Relaxed structures from a DFT study of interstitial H near the interface of SiO2 on the polar faces of 4H-SiC

They can include metastable forms and reference structures, such as a clean host or a free molecule. Learned potentials proposed many of the starting structures, and made any amorphous part.

A periodic cell (C91H9O63Si120, charge -1), relaxed in HSE06:
283
Lattice="11.0972 0 0 -0.4268 11.089 0 -0.8096 0.6209 25.9901" pbc="T T T"
C 4.063 4.639 0.513
C 3.171 7.627 0.64
C 7.969 1.054 0.746
C 4.94 1.637 0.664
C 0.974 5.303 0.737
C 6.161 6.867 0.716
C 8.285 9.029 0.731
C 10.857 0.115 0.787
C 1.891 2.384 0.776
C 10.02 3.054 0.808
C 7.036 3.894 0.793
C 9.19 6.069 0.817
C 0.188 8.292 0.821
C 5.308 9.819 0.796
C 2.323 10.565 0.776
Si 3.633 2.901 1.244
Si 2.756 5.856 1.181
Si 5.738 5.133 1.303
Si 4.878 8.089 1.343
Si 7.039 10.329 1.278
Si 1.464 0.664 1.397
Si 6.6 2.179 1.366
Si 0.611 3.582 1.4
Si 8.742 4.322 1.402
Si -0.221 6.587 1.449
Si 7.859 7.322 1.365
Si 1.901 8.822 1.356
Si 9.989 9.502 1.396
Si 4.039 11.047 1.375
Si 9.639 1.367 1.512
C 2.752 5.844 3.133
C 6.596 2.154 3.249
C 3.623 2.9 3.171
C 5.728 5.113 3.203
C 7.877 7.319 3.245
C 4.879 8.074 3.225
C 1.908 8.807 3.243
C 7.036 10.315 3.199
C 1.471 0.67 3.273
C 9.604 1.389 3.345
C 0.622 3.61 3.275
C 8.737 4.359 3.272
C -0.22 6.573 3.3
C 10.003 9.522 3.274
C 4.037 11.038 3.252
Si 2.344 4.127 3.829
Si 4.449 6.343 3.83
Si 6.593 8.574 3.841
Si 6.173 0.43 3.869
Si 3.187 1.181 3.865
Si 0.212 1.896 3.93
Si 8.299 2.634 3.898
Si 5.31 3.389 3.851
Si 10.446 4.845 3.9
Si 7.437 5.595 3.862
Si 1.5 7.073 3.859
Si 9.583 7.805 3.897
Si 3.609 9.309 3.874
Si 0.621 10.027 3.89
Si 8.726 10.751 3.907
C 5.312 3.382 5.747
C 2.344 4.126 5.737
C 7.439 5.595 5.749
C 4.453 6.344 5.731
C 6.588 8.566 5.738
C 6.169 0.417 5.758
C 3.185 1.174 5.764
C 0.201 1.897 5.8
C 8.295 2.632 5.774
C 10.442 4.849 5.774
C 1.494 7.073 5.751
C 9.583 7.806 5.775
C 3.607 9.305 5.764
C 0.622 10.029 5.78
C 8.722 10.754 5.784
Si 1.482 0.668 6.409
Si 9.577 1.395 6.389
Si 6.583 2.138 6.382
Si 3.613 2.893 6.393
Si 0.64 3.629 6.384
Si 8.725 4.361 6.376
Si 5.727 5.112 6.366
Si 2.763 5.844 6.388
Si -0.217 6.578 6.374
Si 7.862 7.327 6.366
Si 4.884 8.067 6.376
Si 1.908 8.798 6.395
Si 10.009 9.531 6.403
Si 7.012 10.277 6.401
Si 4.037 11.027 6.396
C 8.727 4.358 8.248
C 5.721 5.112 8.244
C -0.214 6.582 8.245
C 7.857 7.333 8.236
C 1.478 0.67 8.291
C 9.572 1.391 8.254
C 6.576 2.126 8.259
C 3.611 2.885 8.286
C 0.643 3.63 8.256
C 2.758 5.842 8.28
C 4.883 8.065 8.267
C 1.906 8.796 8.279
C 10.007 9.534 8.281
C 7.008 10.28 8.286
C 4.033 11.021 8.288
Si 10.037 3.106 8.847
Si 6.986 3.858 8.838
Si 9.159 6.116 8.825
Si 7.869 0.918 8.917
Si 4.878 1.651 8.948
Si 1.907 2.402 8.926
Si 4.029 4.607 8.925
Si 1.051 5.348 8.913
Si 6.159 6.831 8.894
Si 3.186 7.565 8.922
Si 0.196 8.301 8.902
Si 8.29 9.046 8.904
Si 5.303 9.784 8.93
Si 2.331 10.522 8.919
Si -0.668 11.267 8.906
C 10.046 3.094 10.7
C 6.975 3.846 10.682
C 9.157 6.121 10.667
C 7.868 0.921 10.817
C 1.902 2.41 10.821
C 4.031 4.604 10.827
C 1.049 5.345 10.813
C 6.157 6.828 10.785
C 3.188 7.565 10.822
C 0.189 8.294 10.785
C 8.284 9.044 10.79
C 5.299 9.782 10.831
C 2.325 10.521 10.8
C -0.675 11.274 10.786
C 4.872 1.648 10.872
Si 8.725 4.354 11.088
Si 1.468 0.674 11.399
Si 9.577 1.425 11.446
Si 5.764 5.089 11.394
Si -0.261 6.56 11.395
Si 7.874 7.297 11.387
Si 1.893 8.798 11.423
Si 10.004 9.542 11.384
Si 7.01 10.28 11.444
Si 6.599 2.162 11.454
Si 3.589 2.895 11.513
Si 0.598 3.625 11.451
Si 2.761 5.842 11.463
Si 4.893 8.057 11.478
Si 4.013 10.997 11.499
C 8.729 4.337 12.808
C 1.467 0.675 13.236
C 10.001 9.554 13.239
C 5.809 5.073 13.268
C -0.291 6.529 13.288
C 7.891 7.264 13.273
C 1.87 8.794 13.291
C 7.007 10.28 13.326
C 9.569 1.451 13.398
C 6.613 2.174 13.375
C 0.555 3.632 13.382
C 2.781 5.857 13.363
C 4.91 8.049 13.417
C 4.008 10.979 13.423
C 3.565 2.911 13.472
Si 10.186 4.788 13.835
Si 7.631 5.43 13.79
Si 9.588 7.813 13.829
Si 8.352 2.876 13.868
Si 4.555 6.289 13.942
Si 1.414 7.072 13.899
Si 0.6 10.049 13.864
Si 8.722 10.775 13.916
Si 6.161 0.432 13.986
Si 3.13 1.133 13.996
Si 0.212 1.876 13.959
Si 5.336 3.403 13.959
Si 2.229 4.194 14.045
Si 6.657 8.524 13.96
Si 3.541 9.212 14.061
C 8.716 4.4 15.123
H 1.249 7.142 15.345
O 9.534 7.935 15.453
O 0.606 10.215 15.487
O 8.726 10.505 15.536
O 6.075 0.483 15.6
O 2.885 0.988 15.613
O 0.405 1.695 15.574
O 5.5 3.597 15.584
O 4.826 6.129 15.563
O 6.992 8.554 15.583
O 1.964 4.504 15.651
O 3.313 8.936 15.666
Si 8.492 9 16.111
Si 1.407 0.552 16.219
H 8.707 4.426 16.209
Si 5.171 4.864 16.535
Si 2.385 5.154 17.088
O 2.471 6.759 17.074
Si 6.263 0.781 17.172
Si 3.039 8.289 17.162
O 7.516 1.781 17.33
O 3.847 4.545 17.393
O 6.252 5.149 17.693
O 8.772 8.934 17.666
O 4.98 1.543 17.793
O 4.509 8.252 17.838
O 0.883 11.495 17.792
O 9.97 1.444 17.89
O 6.093 10.426 17.867
O 1.981 9.074 18.073
H -0.268 1.176 18.24
O 1.483 4.626 18.324
Si 8.655 2.131 18.419
O 8.805 3.756 18.536
H 2.917 11.207 18.613
O 8.924 6.476 18.736
Si 5.59 9.106 18.67
Si 8.419 8.009 18.935
O 6.808 8.101 19.042
Si 1.697 10.44 18.997
Si 4.483 2.142 19.214
O 2.927 2.599 19.244
Si 5.847 4.948 19.294
Si 8.695 5.058 19.496
O 5.378 3.435 19.566
Si 1.86 3.727 19.63
H 4.842 5.916 19.727
O 0.177 10.211 19.719
O 8.134 1.506 19.829
O 7.214 5.144 20.139
O 4.962 9.588 20.05
O 0.493 3.036 20.169
O 9.155 8.646 20.204
O 4.758 1.088 20.392
O 2.461 10.239 20.583
O 9.769 4.88 20.688
Si -0.912 9.76 20.784
Si 4 10.638 20.805
O 2.423 4.657 20.866
Si 8.683 1.174 21.303
Si -0.523 3.619 21.301
O 9.253 10.992 21.317
O 9.555 2.472 21.761
O 1.06 6.703 21.769
O -0.241 9.035 22.083
Si 1.659 5.252 22.168
O 7.385 0.957 22.267
O 4.618 10.601 22.317
O 0.424 4.221 22.494
Si 0.204 7.66 22.751
Si 5.666 11.527 23.109
O 9.987 6.804 23.229
O 2.55 5.495 23.503
O 5.234 1.571 23.856
O 8.841 4.471 24.137
O 1.151 7.926 24.053
O 4.138 3.708 24.256
O 5.087 6.004 24.331
O 3.935 8.185 24.296
O 6.674 8.272 24.308
O 2.636 1.596 24.395
O 9.759 2.033 24.354
O 2.394 10.126 24.367
O 8.743 10.361 24.379
O 6.215 10.709 24.387
O 0.012 11.266 24.36
Si 9.604 5.89 24.489
Si 3.688 5.182 24.611
Si 4.094 2.208 24.766
Si 5.322 7.527 24.838
Si 2.439 8.569 24.775
Si 7.337 9.68 24.87
Si 1.51 11.333 24.922
Si 9.643 11.63 24.913
Si 8.802 3.13 25.073
O -0.092 5.67 25.319
O 7.445 2.167 25.366
O 8.562 6.772 25.376
H 0.998 3.012 25.672
H 6.255 4.499 25.69
H -0.643 8.87 25.717
H 4.465 10.451 25.695

A periodic cell (C182H17O126Si240, charge +1), relaxed in HSE06:
565
Lattice="10.6704 11.089 0 -11.524 11.089 0 -0.8096 0.6209 25.9901" pbc="T T T"
C 4.057 4.634 0.514
C 3.63 15.722 0.514
C 3.166 7.624 0.638
C 2.74 18.713 0.638
C 0.969 5.3 0.735
C -4.945 6.862 0.714
C 6.154 6.863 0.714
C -2.828 9.032 0.71
C 8.272 9.032 0.714
C -3.561 12.135 0.745
C 7.536 12.135 0.745
C -6.591 12.723 0.664
C 4.507 12.722 0.66
C 0.542 16.389 0.735
C 1.886 2.381 0.776
C -1.084 3.052 0.804
C -1.914 6.068 0.816
C 0.181 8.29 0.816
C -5.793 9.818 0.793
C 5.304 9.817 0.793
C -8.78 10.561 0.773
C 2.316 10.56 0.773
C -0.675 11.203 0.781
C 10.424 11.203 0.781
C 1.459 13.47 0.775
C -1.511 14.141 0.805
C -4.493 14.979 0.791
C 6.604 14.979 0.791
C -2.34 17.157 0.817
C -0.245 19.379 0.817
Si 2.75 5.852 1.181
Si -7.898 13.987 1.246
Si 3.199 13.986 1.244
Si 2.324 16.94 1.181
Si -6.223 8.086 1.342
Si 4.874 8.086 1.342
Si -4.065 10.327 1.284
Si 7.033 10.327 1.283
Si -5.789 16.218 1.303
Si 5.307 16.217 1.303
Si 0.606 3.579 1.399
Si -2.362 4.32 1.401
Si -0.228 6.584 1.446
Si -3.246 7.322 1.356
Si 1.893 8.819 1.354
Si -1.118 9.5 1.386
Si -7.064 11.043 1.374
Si 4.033 11.043 1.373
Si -10.066 11.751 1.394
Si 1.031 11.751 1.393
Si -4.928 13.265 1.363
Si 6.169 13.264 1.363
Si 0.18 14.668 1.399
Si -2.788 15.409 1.402
Si -0.654 17.674 1.447
Si -3.672 18.411 1.358
Si 1.467 19.908 1.355
Si -1.544 20.589 1.389
Si -1.892 12.454 1.512
Si 9.205 12.454 1.512
C 2.75 5.843 3.133
C 2.323 16.932 3.132
C -3.223 7.319 3.239
C -6.221 8.073 3.225
C 4.876 8.073 3.225
C 1.904 8.805 3.241
C -4.064 10.313 3.2
C 7.033 10.313 3.2
C -4.93 13.241 3.247
C 6.167 13.24 3.247
C -7.904 13.988 3.172
C 3.193 13.987 3.171
C -5.798 16.201 3.203
C 5.299 16.2 3.203
C -3.649 18.409 3.241
C 1.478 19.894 3.241
C 0.619 3.609 3.275
C -2.363 4.357 3.273
C -0.222 6.571 3.298
C -1.1 9.521 3.267
C -7.063 11.036 3.251
C 4.034 11.036 3.25
C -10.056 11.757 3.272
C 1.041 11.757 3.271
C -1.923 12.477 3.344
C 9.175 12.477 3.345
C 0.192 14.698 3.274
C -2.789 15.447 3.273
C -0.649 17.661 3.299
C -1.526 20.611 3.269
Si 2.341 4.126 3.827
Si 4.447 6.342 3.828
Si -4.507 8.572 3.839
Si 6.59 8.572 3.839
Si -6.215 14.477 3.848
Si 4.882 14.476 3.848
Si 1.914 15.215 3.827
Si 4.02 17.43 3.827
Si 0.21 1.895 3.929
Si -0.653 4.844 3.898
Si -3.661 5.595 3.858
Si 1.496 7.072 3.856
Si -1.517 7.804 3.892
Si -7.492 9.307 3.87
Si 3.605 9.308 3.87
Si 0.617 10.026 3.885
Si -2.373 10.75 3.905
Si 8.724 10.751 3.906
Si -5.354 11.518 3.867
Si 5.743 11.518 3.867
Si -8.34 12.268 3.863
Si 2.757 12.268 3.862
Si -0.217 12.985 3.928
Si -3.226 13.723 3.896
Si 7.87 13.722 3.897
Si -1.08 15.933 3.898
Si -4.088 16.685 3.859
Si 1.07 18.161 3.856
Si -1.944 18.894 3.894
Si 0.191 21.115 3.886
C 2.343 4.126 5.738
C -3.656 5.596 5.749
C 4.452 6.344 5.731
C -4.508 8.566 5.738
C 6.589 8.567 5.739
C -6.212 14.471 5.748
C 4.885 14.47 5.748
C 1.917 15.215 5.737
C -4.083 16.686 5.75
C 4.026 17.433 5.731
C 0.201 1.897 5.802
C -0.655 4.85 5.776
C 1.493 7.074 5.751
C -1.514 7.808 5.774
C -7.491 9.305 5.764
C 3.606 9.305 5.763
C 0.62 10.03 5.778
C -2.374 10.755 5.784
C 8.723 10.755 5.786
C -5.355 11.506 5.759
C 5.742 11.506 5.759
C -8.34 12.263 5.765
C 2.757 12.263 5.763
C -0.226 12.987 5.8
C -3.228 13.722 5.775
C 7.869 13.721 5.777
C -1.082 15.939 5.775
C 1.067 18.163 5.751
C -1.94 18.898 5.776
C 0.194 21.119 5.781
Si 0.64 3.629 6.381
Si -2.371 4.362 6.374
Si 2.763 5.845 6.382
Si -0.216 6.579 6.37
Si -3.234 7.328 6.362
Si -6.213 8.067 6.37
Si 4.884 8.068 6.37
Si 1.907 8.799 6.389
Si -1.087 9.532 6.399
Si -4.083 10.277 6.396
Si 7.014 10.278 6.397
Si -7.061 11.026 6.39
Si 4.036 11.027 6.391
Si -10.042 11.758 6.405
Si 1.055 11.758 6.404
Si -1.945 12.484 6.386
Si 9.152 12.484 6.388
Si -4.939 13.227 6.377
Si 6.158 13.227 6.379
Si -7.911 13.983 6.387
Si 3.186 13.982 6.387
Si 0.214 14.718 6.381
Si -2.797 15.451 6.373
Si -5.795 16.202 6.36
Si 5.302 16.2 6.36
Si 2.336 16.933 6.382
Si -0.643 17.668 6.371
Si -3.66 18.418 6.362
Si 1.481 19.887 6.39
Si -1.514 20.621 6.401
C -0.212 6.584 8.247
C -3.236 7.334 8.238
C -5.797 16.204 8.244
C 5.299 16.202 8.244
C -0.638 17.673 8.247
C -3.662 18.425 8.238
C 0.646 3.63 8.261
C -2.366 4.359 8.252
C 2.76 5.844 8.281
C -6.21 8.066 8.266
C 4.887 8.067 8.266
C -9.189 8.799 8.282
C 1.908 8.799 8.28
C -1.085 9.537 8.283
C -4.083 10.281 8.288
C 7.015 10.282 8.29
C -7.062 11.022 8.289
C 4.035 11.023 8.288
C -10.043 11.761 8.297
C 1.053 11.761 8.293
C -1.947 12.481 8.257
C 9.151 12.481 8.262
C -4.943 13.217 8.26
C 6.155 13.216 8.262
C -7.91 13.977 8.288
C 3.188 13.976 8.286
C 0.219 14.719 8.258
C -2.792 15.448 8.251
C 2.333 16.932 8.281
C -1.511 20.627 8.288
Si -1.057 3.108 8.847
Si -1.934 6.117 8.822
Si -1.482 14.196 8.846
Si -4.531 14.949 8.832
Si 6.564 14.948 8.834
Si -2.361 17.206 8.821
Si 1.053 5.349 8.907
Si -4.932 6.832 8.886
Si -7.907 7.566 8.913
Si 3.189 7.569 8.913
Si 0.199 8.303 8.899
Si -2.799 9.047 8.9
Si -5.787 9.784 8.918
Si 5.309 9.787 8.921
Si -8.765 10.524 8.913
Si 2.333 10.525 8.914
Si -11.759 11.269 8.91
Si -0.663 11.268 8.905
Si -3.648 12.008 8.912
Si 7.448 12.009 8.915
Si -6.639 12.743 8.934
Si 4.456 12.742 8.939
Si -9.613 13.492 8.921
Si 1.484 13.491 8.922
Si -7.489 15.701 8.913
Si 3.608 15.698 8.915
Si 0.627 16.436 8.908
Si -5.359 17.924 8.885
Si -0.228 19.391 8.899
Si -3.227 20.137 8.902
C -1.044 3.094 10.709
C -1.934 6.122 10.671
C -1.47 14.183 10.706
C -4.54 14.938 10.683
C 6.556 14.938 10.684
C -2.361 17.212 10.67
C 1.052 5.345 10.817
C -4.931 6.831 10.783
C -7.903 7.568 10.82
C 3.194 7.57 10.819
C 0.195 8.296 10.789
C -2.801 9.046 10.794
C -5.787 9.784 10.826
C 5.311 9.787 10.825
C -8.769 10.525 10.807
C 2.329 10.526 10.802
C -11.759 11.277 10.809
C -0.667 11.275 10.796
C -3.645 12.013 10.822
C 7.453 12.013 10.827
C -9.615 13.5 10.834
C 1.482 13.5 10.828
C -7.484 15.702 10.822
C 3.612 15.699 10.822
C 0.626 16.432 10.817
C -5.357 17.922 10.783
C -0.232 19.385 10.791
C -3.227 20.137 10.798
C -6.643 12.741 10.867
C 4.454 12.74 10.868
Si -2.366 4.356 11.088
Si -2.789 15.445 11.085
Si 0.601 3.627 11.448
Si -5.326 5.093 11.385
Si 2.763 5.848 11.446
Si -0.259 6.564 11.392
Si -3.215 7.3 11.383
Si -9.199 8.796 11.412
Si 1.897 8.802 11.415
Si -1.082 9.544 11.39
Si -4.073 10.28 11.431
Si 7.02 10.282 11.438
Si -10.046 11.767 11.405
Si 1.046 11.766 11.404
Si -1.934 12.515 11.447
Si -4.914 13.256 11.441
Si 6.178 13.255 11.449
Si -5.749 16.186 11.381
Si 2.338 16.931 11.448
Si -0.684 17.649 11.391
Si -3.64 18.39 11.383
Si -1.51 20.631 11.392
Si -1.511 1.429 11.451
Si -6.196 8.059 11.459
Si 4.902 8.064 11.459
Si -7.072 10.998 11.465
Si 4.022 11 11.479
Si -7.92 13.996 11.482
Si 3.174 13.991 11.497
Si 0.178 14.71 11.451
C -2.359 4.338 12.812
C -2.784 15.428 12.809
C -5.28 5.082 13.265
C -0.286 6.533 13.293
C -3.197 7.269 13.279
C -9.218 8.794 13.291
C 1.877 8.798 13.289
C -1.081 9.558 13.26
C -4.075 10.278 13.321
C 7.021 10.281 13.328
C -10.035 11.77 13.294
C 1.049 11.768 13.261
C -5.705 16.175 13.262
C -0.713 17.619 13.292
C -3.622 18.359 13.279
C -1.505 20.648 13.264
C -1.513 1.452 13.433
C 0.562 3.631 13.404
C 2.783 5.862 13.352
C -6.179 8.055 13.404
C 4.919 8.058 13.401
C -7.076 10.979 13.407
C 4.019 10.981 13.402
C -1.941 12.541 13.424
C -4.901 13.267 13.378
C 6.195 13.268 13.383
C 0.136 14.715 13.403
C 2.357 16.947 13.353
C -7.939 14.018 13.466
C 3.155 14.011 13.46
Si -0.909 4.799 13.839
Si -3.462 5.437 13.786
Si -1.502 7.816 13.84
Si -1.329 15.88 13.837
Si -3.881 16.527 13.785
Si -1.928 18.899 13.843
Si -2.746 2.885 13.873
Si -6.544 6.295 13.916
Si 4.553 6.304 13.91
Si 1.418 7.077 13.888
Si -10.48 10.033 13.869
Si 0.617 10.049 13.879
Si -2.364 10.775 13.922
Si 8.726 10.773 13.93
Si -5.34 11.517 13.946
Si -8.341 12.25 13.89
Si -3.162 13.971 13.865
Si -6.164 14.513 13.948
Si 0.992 18.153 13.887
Si 0.217 1.888 13.976
Si 2.237 4.211 14.034
Si -4.433 8.524 13.955
Si 6.663 8.527 13.955
Si -7.542 9.202 14.03
Si 3.554 9.218 14.03
Si 5.74 11.52 13.966
Si 2.732 12.237 13.96
Si -0.202 12.962 13.986
Si 4.92 14.505 13.959
Si 1.818 15.283 14.035
C -2.378 4.409 15.13
C -2.804 15.495 15.127
H 1.26 7.14 15.336
H 0.831 18.238 15.333
O -6.312 6.167 15.546
O 4.783 6.163 15.539
O -1.561 7.944 15.471
O -10.417 10.211 15.526
O 0.663 10.216 15.523
O -1.982 19.031 15.473
O -4.111 8.566 15.586
O 6.991 8.558 15.585
O 3.321 8.939 15.647
O -2.371 10.513 15.553
O 8.747 10.504 15.562
O -5.482 11.518 15.569
O 5.636 11.53 15.582
O 2.518 12.118 15.589
O -0.007 12.749 15.647
O -6.034 14.71 15.584
O 5.081 14.725 15.589
O 1.555 15.574 15.649
O 0.441 1.676 15.651
O 1.982 4.478 15.653
O -7.78 8.962 15.656
O -8.569 12.136 15.663
Si -2.612 9.001 16.119
Si -3.041 20.082 16.125
H -2.396 4.453 16.215
Si 1.093 11.635 16.215
H -2.819 15.535 16.212
Si -10.112 11.606 16.262
H -7.857 12.345 16.35
Si -6.352 16.008 16.503
Si 4.749 16.008 16.515
H -1.182 12.84 17.038
H -0.728 1.898 17.094
Si 2.386 5.144 17.085
O 2.433 6.753 17.082
Si -8.037 8.233 17.103
Si 3.063 8.254 17.108
Si -5.346 11.812 17.132
Si 5.779 11.834 17.147
Si 1.957 16.22 17.086
O 1.987 17.839 17.076
O 7.009 12.86 17.33
O -4.184 12.878 17.392
O -7.661 15.65 17.382
O 3.439 15.669 17.397
O -6.789 12.533 17.574
O -5.269 16.37 17.636
O -4.842 5.285 17.652
O -2.364 8.948 17.688
O 4.446 12.546 17.74
O -2.782 20.017 17.693
O -6.584 8.158 17.789
O 4.516 8.187 17.797
O -9.889 11.487 17.836
O 1.206 11.496 17.816
O -1.091 1.577 17.925
O -5.129 10.408 17.892
O 6.054 10.402 17.863
O -1.588 12.586 17.876
O -9.024 9.104 18.054
O 2.064 9.101 18.055
O 1.495 4.589 18.315
O 1.067 15.68 18.32
Si -2.952 13.233 18.389
Si 8.159 13.251 18.391
O -2.407 3.782 18.517
O -2.813 14.851 18.499
Si 5.557 9.07 18.643
O -2.163 6.481 18.712
Si -5.559 9.035 18.657
O -2.615 17.552 18.718
Si -2.717 7.989 18.934
Si 1.464 10.323 18.934
Si -3.159 19.064 18.939
O -4.33 8.072 19.038
Si -9.641 10.29 18.96
Si -7.027 13.282 19.049
O -4.767 19.156 19.045
Si 4.111 13.305 19.137
Si -5.238 5.037 19.246
O -8.571 13.679 19.245
Si -5.667 16.082 19.219
O 2.552 13.698 19.265
O -6.054 14.513 19.297
O 5.045 14.571 19.401
Si -2.423 5.077 19.493
Si -2.851 16.139 19.485
Si 1.86 3.714 19.643
Si 1.449 14.803 19.644
O 0.055 10.021 19.653
H -6.732 16.945 19.718
H 4.379 17.019 19.718
O -0.385 21.088 19.651
O -3.341 12.536 19.79
O 7.751 12.532 19.777
O -6.287 9.48 20.014
O 4.845 9.559 19.991
O -3.899 5.235 20.133
O -6.539 12.169 20.09
O -4.337 16.253 20.12
O 0.508 3.01 20.174
O -8.61 10.655 20.167
O 2.498 10.662 20.154
O 0.09 14.1 20.175
O -2.063 8.599 20.26
O 4.518 12.254 20.282
O -2.496 19.668 20.266
Si -7.047 10.744 20.64
O -1.761 15.929 20.647
O -1.331 4.849 20.652
Si 4.044 10.769 20.672
Si -1.01 9.683 20.819
Si -1.455 20.76 20.826
O 2.432 4.641 20.866
O 2.003 15.747 20.866
Si -0.528 3.595 21.293
O -1.851 10.968 21.326
O 9.237 10.966 21.314
Si -2.841 12.25 21.292
Si 8.239 12.244 21.285
Si -0.942 14.686 21.291
O -1.561 2.451 21.733
O -1.973 13.543 21.741
O 1.056 6.683 21.758
O 0.63 17.785 21.762
O -0.237 8.998 22.064
O -0.671 20.092 22.07
Si 1.657 5.235 22.174
O 4.508 10.685 22.221
O -6.59 10.761 22.183
O -4.175 12.045 22.208
O 6.913 12.022 22.203
Si 1.232 16.334 22.172
O 0.416 4.204 22.479
O -0.011 15.306 22.479
Si 0.202 7.623 22.763
Si -0.229 18.715 22.77
Si -5.469 11.549 23.068
Si 5.617 11.527 23.069
O -1.117 6.781 23.222
O -1.547 17.872 23.224
O 2.538 5.485 23.504
O 2.111 16.582 23.506
O 4.796 12.658 23.846
O -6.29 12.668 23.86
O 1.155 7.911 24.043
O 0.724 19.007 24.049
O -2.262 4.459 24.128
O -2.692 15.549 24.13
O -7.405 14.789 24.245
O 3.69 14.788 24.242
O -1.34 2.032 24.339
O -6.025 5.995 24.327
O -7.162 8.19 24.285
O -4.42 8.242 24.307
O 3.935 8.188 24.288
O -8.719 10.117 24.349
O -4.942 10.635 24.273
O 6.164 10.65 24.295
O -1.763 13.124 24.34
O -6.452 17.085 24.326
O -4.848 19.336 24.306
O 2.375 10.116 24.351
O -2.395 10.387 24.357
O -0.004 11.247 24.355
O -11.098 11.253 24.354
O -8.891 12.67 24.384
O 2.199 12.67 24.385
O -2.814 21.469 24.359
Si -1.503 5.874 24.495
Si -1.932 16.963 24.496
Si -7.845 16.263 24.619
Si 3.251 16.262 24.617
Si -5.782 7.515 24.839
Si 5.316 7.517 24.839
Si -8.657 8.564 24.78
Si 2.439 8.563 24.779
Si -3.788 9.675 24.846
Si -7.443 13.296 24.773
Si 3.652 13.292 24.766
Si 7.313 9.676 24.85
Si -9.598 11.324 24.922
Si 1.496 11.323 24.922
Si -1.467 11.632 24.91
Si 9.632 11.631 24.91
Si -2.299 3.122 25.072
Si -2.724 14.211 25.073
O -0.096 5.664 25.315
O -0.524 16.755 25.315
O -2.538 6.763 25.375
O -4.071 13.227 25.36
O 7.022 13.231 25.36
O -2.967 17.853 25.376
H 0.994 3.01 25.672
H -0.648 8.865 25.712
H -6.632 10.45 25.691
H 4.465 10.449 25.691
H 0.567 14.099 25.671
H -5.271 15.587 25.687
H 5.825 15.587 25.687
H -1.075 19.955 25.713
